Relaxed surfaces of Cd4Hg3Te6I2 (Cm)

Miller indices refer to the conventional cell with roughly a = 15.7 Å, b = 9.1 Å, c = 7.5 Å, beta = 90.1°. A slab's termination, or an adsorbate's site, needn't be the most stable one. Unless it was free, the lattice is the bulk crystal's, which may come from another functional.

A (010) slab (12 Cd, 9 Hg, 6 I and 18 Te atoms), relaxed in r2SCAN+rVV10:
45
Lattice="7.4676 0 0 -0.1484 15.7391 0 0 0 28.7093" pbc="T T F"
Te 2.975 3.741 7.241
Te 6.836 6.817 7.294
Hg 4.283 6.016 7.91
Cd 0.414 4.338 8.122
Cd 3.947 2.682 9.678
Te 2.874 7.755 9.71
I 3.001 -0.001 9.772
Te 6.743 2.488 9.806
I 6.692 10.566 9.775
Hg 7.341 7.336 9.913
Cd 4.019 10.099 10.496
Te 6.864 14.671 11.716
Cd -0.013 4.15 11.893
Hg 4.101 6.433 11.913
Te 2.856 3.94 12.022
Te 2.869 11.998 12.064
Hg 4.163 14.646 12.185
Cd -0.026 11.984 12.281
Te 6.772 6.806 12.493
Cd 3.676 2.65 14.355
I 6.643 2.647 14.355
I 2.843 7.987 14.355
Te 6.69 10.329 14.355
Cd 3.928 10.725 14.355
Hg 7.279 14.97 14.355
Te 2.789 15.704 14.355
Te 6.772 6.806 16.217
Cd -0.026 11.984 16.428
Hg 4.163 14.646 16.524
Te 2.869 11.998 16.645
Te 2.856 3.94 16.687
Cd -0.013 4.15 16.816
Hg 4.101 6.433 16.796
Te 6.864 14.671 16.994
Cd 4.019 10.099 18.214
Hg 7.341 7.336 18.796
I 3.001 -0.001 18.937
Te 6.743 2.488 18.903
I 6.692 10.566 18.934
Cd 3.947 2.682 19.031
Te 2.874 7.755 18.999
Cd 0.414 4.338 20.587
Hg 4.283 6.016 20.799
Te 6.836 6.817 21.415
Te 2.975 3.741 21.469

A (100) slab (8 Cd, 6 Hg, 4 I and 12 Te atoms), relaxed in r2SCAN+rVV10 with the first 11 atoms held:
30
Lattice="7.4676 0 0 0 9.0865 0 0 0 30.1099" pbc="T T F"
Cd 4.071 0 12.384
Cd 3.784 4.543 12.391
I 6.732 4.543 12.397
Te 6.834 0 12.628
I 2.958 0 15.05
Te 2.958 4.543 15.06
Hg 0.025 4.543 15.747
Te 6.944 1.922 16.128
Te 6.944 7.165 16.128
Hg 4.27 2.482 16.42
Hg 4.27 6.604 16.42
Te 3.024 0 6.841
Hg 0.41 0 7.831
Te 6.835 2.525 8.245
Te 6.835 6.562 8.245
Hg 4.24 1.728 8.636
Hg 4.24 7.358 8.636
Cd 0.054 2.032 10.9
Cd 0.054 7.054 10.9
Te 2.93 2.242 11.047
Te 2.93 6.844 11.047
Cd 0.13 2.508 18.798
Cd 0.13 6.578 18.798
Te 3.027 2.43 18.945
Te 3.027 6.656 18.945
Cd 4.081 0 19.479
I 6.805 0 20.279
Te 7.004 4.543 20.544
Cd 4.241 4.543 20.592
I 2.959 4.543 22.941

A (310) slab (12 Cd, 9 Hg, 6 I and 18 Te atoms), relaxed in r2SCAN+rVV10 with the first 22 atoms held:
45
Lattice="7.4676 0 0 -0.0742 15.7385 0 0 0 28.5624" pbc="T T F"
Te 6.944 1.119 11.733
Cd 0.078 11.697 11.813
Te 2.958 3.923 12.119
Cd 4.071 9.196 12.074
Te 2.943 11.79 12.06
Hg 4.27 1.458 12.267
Te 6.834 9.073 12.286
Hg 0.025 3.579 12.715
Cd 0.152 0.301 14.32
Hg 4.27 5.028 14.328
Te 3.018 0.04 14.363
Te 6.944 5.659 14.355
I 2.958 7.862 14.383
Cd 3.784 13.127 14.351
I 6.732 13.124 14.357
Te 6.944 8.988 16.277
Cd 0.152 3.828 16.357
Cd 4.146 1.326 16.617
Te 3.018 3.921 16.604
Te 2.958 11.792 16.663
Te 6.908 1.204 16.829
Hg 4.27 9.327 16.811
Te 6.938 9.081 7.313
Te 3.012 12.155 7.369
Hg 4.427 9.925 7.886
Hg 0.432 11.516 8.243
Te 3.027 8.031 9.677
I 6.865 5.216 9.786
Cd 0.138 8.091 9.834
Hg 4.117 13.097 9.788
Te 6.856 13.509 9.836
I 3.015 0.062 9.957
Cd 4.202 5.703 10.446
Hg 0.036 11.508 17.16
Cd 4.204 5.711 18.249
Cd 0.133 8.18 18.841
I 3.088 0.051 18.923
Hg 4.136 13.015 18.939
Te 6.888 13.507 18.877
I 6.881 5.254 18.978
Te 3.025 8.018 19.067
Cd 0.55 11.61 20.573
Cd 4.376 9.867 20.743
Te 6.948 9.153 21.351
Te 3.118 12.17 21.446

A (110) slab (8 Cd, 6 Hg, 4 I and 12 Te atoms), relaxed in r2SCAN+rVV10 with the first 15 atoms held:
30
Lattice="7.4676 0 0 -0.0742 9.0869 0 0 0 27.9155" pbc="T T F"
Hg 4.27 2.104 11.392
Cd 4.071 6.841 11.523
Te 6.834 6.629 11.645
Te 6.944 2.637 11.73
Cd 0.152 0.051 12.549
Te 3.018 0.007 12.809
I 2.958 4.531 12.856
Te 6.944 4.559 15.059
Cd 3.859 0.019 15.461
I 6.806 0.014 15.464
Hg 4.27 4.586 15.691
Te 3.018 2.31 16.798
Te 2.958 6.795 16.795
Cd 0.152 2.557 16.89
Hg 0.025 6.199 17.139
Te 7.025 9.066 7.176
I 6.963 4.558 7.446
Hg 4.518 0.003 8.059
Cd 4.35 4.498 8.352
Te 2.999 2.184 8.811
Te 3.009 6.828 8.836
Cd 0.094 7.01 9.039
Hg 7.44 1.65 9.292
Te 6.84 2.103 19.477
Cd 4.048 2.393 19.516
Hg 4.146 6.532 19.451
Te 6.866 7.129 19.571
Cd 0.465 4.571 20.083
I 2.925 9.058 20.557
Te 3.064 4.539 21.01

A (201) slab (8 Cd, 6 Hg, 4 I and 12 Te atoms), relaxed in r2SCAN+rVV10 with the first 13 atoms held:
30
Lattice="9.0865 0 0 -4.5433 10.8999 0 0 0 23.4804" pbc="T T F"
Te -1.922 10.759 10.24
Te 1.922 10.759 10.24
Cd 4.543 5.875 10.544
Te 2.24 4.343 10.847
Te 6.846 4.343 10.847
Cd 0 6.069 10.756
Hg 4.543 10.864 10.899
Te 0 8.157 12.581
I 4.543 7.919 12.668
Te 0 1.497 13.493
I 4.543 1.49 13.499
Hg 2.061 3.387 13.498
Hg 7.026 3.387 13.498
Te 0 2.514 6.961
I 4.543 2.861 7.401
Te 4.543 6.947 7.875
I 0 7.183 8.108
Cd 2.044 2.251 8.672
Cd 7.042 2.251 8.672
Hg -2.688 8.713 8.705
Hg 2.688 8.713 8.705
Cd -2.055 7.507 14.365
Cd 2.055 7.507 14.365
Cd 0 10.369 15.397
Cd 4.543 10.453 15.447
Te 2.617 5.014 15.683
Te 6.469 5.014 15.683
Hg 0 5.027 15.903
Te -2.278 9.324 16.528
Te 2.278 9.324 16.528
